Relaxed surfaces of V4Rh (C2/m)

Miller indices refer to the conventional cell with roughly a = 12.1 Å, b = 4.2 Å, c = 2.7 Å, beta = 97.5°. A slab's termination, or an adsorbate's site, needn't be the most stable one. Unless it was free, the lattice is the bulk crystal's, which may come from another functional.

A (100) slab (3 Rh and 12 V atoms), relaxed in r2SCAN with the first 7 atoms held:
15
Lattice="2.6719 0 0 0 4.1574 0 0 0 31.2219" pbc="T T F"
V 1.716 0 12.036
Rh 0.758 2.079 13.233
V 2.473 0 14.43
V 1.593 2.079 15.672
V 0.682 0 16.747
V 2.475 2.079 17.989
Rh 1.517 0 19.186
Rh 0.19 0 7.441
V 1.718 2.079 8.393
V 0.804 0 9.731
V 2.565 2.079 10.782
V 0.568 2.079 20.368
V 2.34 0 21.642
V 1.441 2.079 22.702
V 0.437 0 23.813

A (310) slab (5 Rh and 20 V atoms), relaxed in r2SCAN:
25
Lattice="2.6719 0 0 -0.7585 8.6213 0 0 0 28.2551" pbc="T T F"
V 1.877 6.661 7.458
V 0.878 0.294 7.922
Rh 1.859 2.611 8.487
V 0.219 4.911 8.862
V 1.063 7.262 9.532
V 0.066 0.922 10.143
V 0.957 3.318 10.652
Rh 1.932 5.592 11.249
V 0.219 7.938 11.839
V 1.849 1.695 12.354
V 0.082 3.918 13.022
V 0.959 6.29 13.554
Rh 0 0 14.128
V 0.955 2.331 14.701
V 1.832 4.703 15.233
V 0.065 6.926 15.901
V 1.695 0.683 16.417
Rh -0.019 3.029 17.006
V 0.957 5.303 17.603
V 1.847 7.699 18.112
V 0.851 1.36 18.723
V 1.694 3.71 19.393
Rh 0.055 6.011 19.768
V 1.036 8.327 20.333
V 0.037 1.96 20.797

A (110) slab (4 Rh and 16 V atoms), relaxed in r2SCAN:
20
Lattice="2.6719 0 0 -0.7585 6.3055 0 0 0 29.4707" pbc="T T F"
V 0.752 4.417 7.507
V 1.761 2.255 8.121
Rh 1.88 6.295 8.858
V 0.052 3.973 9.644
V 0.954 1.802 10.408
V 0.965 5.865 11.189
V 1.845 3.684 11.985
Rh 0 1.367 12.77
V 0.079 5.372 13.574
V 0.959 3.188 14.342
V 1.713 0.924 15.129
V 1.835 5.045 15.897
Rh 0 2.745 16.7
V 0.827 0.427 17.486
V 0.949 4.552 18.282
V 1.718 2.309 19.062
V 2.62 0.139 19.827
Rh 0.033 4.122 20.613
V 0.911 1.857 21.349
V 1.161 6 21.963

A (40-1) slab (6 Rh and 24 V atoms), relaxed in r2SCAN:
30
Lattice="4.1574 0 0 -2.0787 7.5142 0 0 0 25.2101" pbc="T T F"
V 2.079 1.453 7.32
Rh 0 0.04 7.38
V 0 3.071 7.442
V 2.079 4.458 7.369
V 0 5.974 7.407
V 2.079 2.809 9.383
Rh 2.079 5.863 9.432
V 0 7.384 9.404
V 0 1.411 9.454
V 0 4.331 9.465
V 2.079 1.2 11.517
Rh 2.079 4.242 11.537
V 0 5.78 11.536
V 0 2.72 11.586
V 2.079 7.306 11.593
V 0 4.157 13.624
V 0 7.084 13.617
V 0 1.096 13.674
Rh 2.079 2.634 13.673
V 2.079 5.676 13.693
V 0 2.545 15.745
Rh 2.079 1.013 15.778
V 2.079 4.067 15.827
V 0 5.465 15.756
V 2.079 7.007 15.806
V 0 0.902 17.803
V 2.079 2.418 17.841
V 0 3.805 17.768
Rh 0 6.836 17.83
V 2.079 5.423 17.89

A (111) slab (6 Rh and 24 V atoms), relaxed in r2SCAN:
30
Lattice="4.942 0 0 1.3386 6.2082 0 0 0 25.4055" pbc="T T F"
V 0.764 1.904 7.35
Rh 3.534 0.604 7.382
V 2.989 3.154 7.389
V 5.259 4.315 7.403
V 2.568 5.626 7.416
V 4.295 2.524 9.427
V 4.715 0.038 9.491
Rh 2.032 1.284 9.47
V 1.577 3.812 9.466
V 3.802 4.959 9.488
Rh 0.6 1.907 11.625
V 2.872 3.149 11.599
V 5.096 4.453 11.612
V 3.283 0.678 11.665
V 2.394 5.584 11.656
V 1.431 3.788 13.741
V 3.658 5.089 13.75
V 4.56 0.012 13.793
V 1.842 1.317 13.807
Rh 4.113 2.558 13.78
V 3.137 0.653 15.94
Rh 2.681 3.181 15.936
V 4.941 4.427 15.915
V 2.25 5.714 15.918
V 0.419 1.942 15.979
V 4.397 0.15 18.003
V 1.725 1.311 18.016
Rh 1.18 3.862 18.023
V 3.484 5.047 17.989
V 3.949 2.561 18.056

A (010) slab (6 Rh and 24 V atoms), relaxed in r2SCAN:
30
Lattice="2.6719 0 0 1.1549 11.9059 0 0 0 24.9535" pbc="T T F"
V 0.911 4.764 7.312
V 2.916 7.141 7.312
Rh 0 0 7.429
V 1.791 2.463 7.369
V 2.036 9.443 7.369
V 0.933 1.238 9.328
V 2.894 10.668 9.328
V 2.72 3.544 9.352
Rh 1.913 5.953 9.371
V 1.106 8.362 9.352
Rh 0 0 11.401
V 1.831 2.446 11.44
V 1.996 9.46 11.44
V 0.947 4.759 11.459
V 2.88 7.147 11.459
V 0.967 1.194 13.494
V 2.754 3.507 13.514
V 1.073 8.399 13.514
V 2.86 10.712 13.494
Rh 1.913 5.953 13.553
Rh 0 0 15.583
V 1.865 2.409 15.601
V 0.98 4.715 15.625
V 2.846 7.191 15.625
V 1.962 9.497 15.601
Rh 1.913 5.953 17.525
V 1.003 1.189 17.642
V 2.795 3.49 17.584
V 1.032 8.416 17.584
V 2.824 10.717 17.642

A (510) slab (6 Rh and 24 V atoms), relaxed in r2SCAN:
30
Lattice="2.6719 0 0 -0.7585 11.9776 0 0 0 24.9922" pbc="T T F"
V 1.836 1.164 7.335
V 0.019 3.532 7.435
V 0.881 6.009 7.41
V 0.34 10.747 7.383
Rh 1.904 8.391 7.461
V 0.923 2.4 9.349
V 1.796 4.806 9.341
Rh 0.029 0.003 9.386
V 0.065 7.126 9.43
V 0.997 9.608 9.387
V 1.844 8.433 11.411
V 1.701 1.22 11.474
Rh -0.019 3.604 11.451
V 0.956 6.006 11.47
V 0.088 10.762 11.526
V 2.584 0.06 13.466
V 1.715 4.817 13.522
Rh 0.019 7.218 13.542
V 0.97 9.603 13.518
V 0.828 2.39 13.581
V 1.675 1.215 15.605
V -0.065 3.697 15.562
V 1.748 8.423 15.643
Rh -0.029 10.82 15.606
V 0.876 6.017 15.651
Rh 0.768 2.432 17.531
V 2.332 0.076 17.61
V 1.791 4.813 17.582
V -0.019 7.29 17.557
V 0.836 9.659 17.657

A (42-1) slab (7 Rh and 28 V atoms), relaxed in r2SCAN:
35
Lattice="6.5894 0 0 -0.2402 6.7663 0 0 0 23.5052" pbc="T T F"
V 1.103 2.886 7.436
V 4.935 4.509 7.404
V 2.433 5.594 7.429
Rh -0.222 6.61 7.395
V 3.851 1.451 7.457
Rh 5.789 2.121 8.708
V 1.925 0.851 8.762
V 3.044 3.528 8.77
V 0.43 4.776 8.787
V 4.256 6.279 8.807
Rh 5.012 4.176 10.25
V 6.516 0.092 10.25
V 3.781 1.53 10.295
V 1.203 2.845 10.307
V 2.285 5.551 10.267
V 1.767 0.832 11.731
V 5.742 2.158 11.696
V 3.021 3.572 11.81
V 0.408 4.898 11.774
Rh 4.262 6.248 11.753
V 6.479 0.178 13.238
V 0.972 2.885 13.198
V 4.983 4.2 13.21
Rh 3.751 1.554 13.255
V 2.248 5.638 13.255
V 1.744 0.954 14.719
V 5.72 2.202 14.736
V 0.25 4.879 14.744
V 4.268 6.217 14.699
Rh 2.975 3.608 14.797
V 4.913 4.279 16.048
V 6.331 0.135 16.077
V 3.828 1.22 16.102
V 1.071 2.843 16.07
Rh 2.156 5.886 16.11

A (001) slab (6 Rh and 24 V atoms), relaxed in r2SCAN:
30
Lattice="4.1574 0 0 -2.0787 6.0011 0 0 0 30.0147" pbc="T T F"
V 2.079 1.412 7.581
V 2.079 3.856 8.007
Rh 0 0.334 8.443
V 0 2.797 8.939
V 0 5.193 9.379
V 2.079 1.715 9.943
V 2.079 4.176 10.506
Rh 0 0.656 11.064
V 0 3.218 11.564
V 0 5.609 12.139
V 2.079 2.072 12.575
V 2.079 4.482 13.168
Rh 0 1.015 13.684
V 0 3.533 14.196
V 0 5.953 14.783
V 2.079 2.412 15.232
V 2.079 4.832 15.819
Rh 0 1.349 16.331
V 0 3.883 16.847
V 2.079 0.292 17.439
V 2.079 2.756 17.876
V 2.079 5.147 18.451
Rh 0 1.707 18.95
V 0 4.189 19.509
V 2.079 0.649 20.071
V 2.079 3.172 20.636
V 2.079 5.568 21.075
Rh 0 2.03 21.572
V 0 4.509 22.007
V 2.079 0.952 22.434

A (601) slab (7 Rh and 28 V atoms), relaxed in r2SCAN:
35
Lattice="4.1574 0 0 -2.0787 10.603 0 0 0 23.6602" pbc="T T F"
V 0 2.445 7.365
Rh 2.079 0.413 7.467
V 2.079 4.952 7.502
V 0 7.084 7.525
V 2.079 9.415 7.481
Rh 2.079 2.809 8.632
V 0 4.908 8.677
V 2.079 7.07 8.837
V 0 0.74 8.905
V 0 9.104 8.958
V 0 2.839 10.319
Rh 2.079 4.897 10.322
V 0 6.984 10.299
V 2.079 9.177 10.32
V 2.079 0.666 10.461
V 0 0.75 11.832
V 2.079 2.817 11.828
V 0 4.98 11.807
Rh 2.079 7.085 11.83
V 0 9.191 11.853
V 0 2.902 13.199
V 2.079 0.728 13.342
V 2.079 4.994 13.341
Rh 2.079 9.274 13.338
V 0 7.187 13.361
V 0 5.067 14.702
V 2.079 2.828 14.755
V 2.079 7.101 14.823
Rh 0 0.759 15.028
V 0 9.263 14.984
V 0 7.087 16.135
Rh 0 3.155 16.193
V 2.079 4.755 16.179
V 2.079 9.218 16.159
V 2.079 1.123 16.295

A (20-1) slab (6 Rh and 24 V atoms), relaxed in r2SCAN:
30
Lattice="4.1574 0 0 -2.0787 6.2529 0 0 0 29.2837" pbc="T T F"
V 0 3.804 7.583
V 2.079 2.069 7.881
Rh 0 0.791 8.299
V 0 5.602 8.907
V 2.079 4.147 9.253
V 0 2.842 9.825
V 2.079 1.409 10.275
Rh 2.079 6.209 10.826
V 0 4.809 11.399
V 2.079 3.371 11.849
V 0 2.065 12.363
V 2.079 0.612 12.823
Rh 2.079 5.439 13.374
V 0 4.004 13.913
V 2.079 2.549 14.374
V 0 1.251 14.91
V 0 6.049 15.37
Rh 2.079 4.614 15.91
V 0 3.188 16.46
V 2.079 1.735 16.921
V 0 0.429 17.435
V 0 5.244 17.885
Rh 2.079 3.844 18.458
V 0 2.391 19.009
V 2.079 0.959 19.458
V 2.079 5.906 20.031
V 0 4.451 20.376
Rh 2.079 3.009 20.985
V 0 1.731 21.403
V 0 6.249 21.701

A (201) slab (6 Rh and 24 V atoms), relaxed in r2SCAN:
30
Lattice="4.1574 0 0 -2.0787 6.8706 0 0 0 27.9106" pbc="T T F"
V 2.079 1.15 7.57
V 0 5.231 7.831
Rh 0 2.635 8.222
V 0 0.106 8.696
V 2.079 4.603 9.049
V 2.079 2.157 9.598
V 0 6.522 9.987
Rh 0 4.008 10.493
V 0 1.468 11.016
V 2.079 5.904 11.367
V 2.079 3.447 11.903
V 2.079 0.992 12.312
Rh 0 5.329 12.808
V 0 2.804 13.302
V 0 0.352 13.682
V 2.079 4.784 14.228
V 2.079 2.332 14.609
Rh 0 6.677 15.103
V 0 4.144 15.599
V 0 1.689 16.008
V 2.079 6.103 16.543
V 2.079 3.668 16.894
Rh 2.079 1.128 17.417
V 0 5.484 17.924
V 0 2.979 18.313
V 0 0.533 18.861
V 2.079 5.029 19.215
Rh 2.079 2.501 19.688
V 0 6.776 20.08
V 0 3.986 20.34

A (31-1) slab (6 Rh and 24 V atoms), relaxed in r2SCAN with the first 12 atoms held:
30
Lattice="4.942 0 0 -0.7142 6.5506 0 0 0 26.4137" pbc="T T F"
V 1.961 5.596 10.963
V 0.993 2.862 11.365
Rh 0 0 11.752
V 3.235 3.689 12.138
V 2.266 0.955 12.541
V 0.517 4.658 13.006
V 4.491 1.924 13.408
Rh 2.783 5.613 13.795
V 1.79 2.751 14.181
V 0.822 0.017 14.583
V 4.014 3.72 15.048
V 3.046 0.986 15.451
V 3.655 4.586 7.498
Rh 3.058 1.882 7.774
V 1.016 5.517 8.173
V 0.186 2.766 8.444
V 3.313 6.438 8.885
V 2.408 3.756 9.331
Rh 1.386 0.905 9.671
V -0.283 4.62 10.097
V 3.712 1.859 10.498
Rh 1.325 4.706 15.861
V 0.349 1.846 16.237
V 3.622 5.658 16.641
V 2.611 2.816 17.071
V 1.629 0.097 17.499
Rh -0.09 3.758 17.927
V 3.858 0.833 18.195
V 2.539 4.703 18.53
V 1.328 2.073 18.874

A (11-1) slab (6 Rh and 24 V atoms), relaxed in r2SCAN with the first 12 atoms held:
30
Lattice="4.942 0 0 -2.1588 5.9727 0 0 0 27.5179" pbc="T T F"
V 0.345 3.233 11.277
V 2.57 4.44 11.761
Rh -0.106 5.607 12.175
V 4.319 0.802 12.59
V 1.601 2.008 13.074
V -1.099 3.05 13.517
V 1.125 4.257 14.001
Rh -1.551 5.424 14.415
V 2.875 0.619 14.83
V 0.157 1.826 15.314
V 2.398 2.867 15.757
V -0.32 4.074 16.241
V 0.387 4.984 7.495
Rh 0.03 0.034 7.792
V 2.255 1.131 8.113
V -0.423 2.431 8.59
V 1.769 3.423 9.055
V -0.947 4.654 9.533
Rh 1.324 5.776 9.954
V 0.814 1.002 10.346
V 3.052 2.19 10.827
Rh 1.966 5.242 16.669
V 1.46 0.426 17.101
V 3.715 1.642 17.551
V 1.02 2.734 17.953
V 3.261 3.915 18.478
Rh 0.519 5.13 18.925
V 0.068 0.393 19.305
V 2.374 1.499 19.631
V -0.18 2.623 19.955
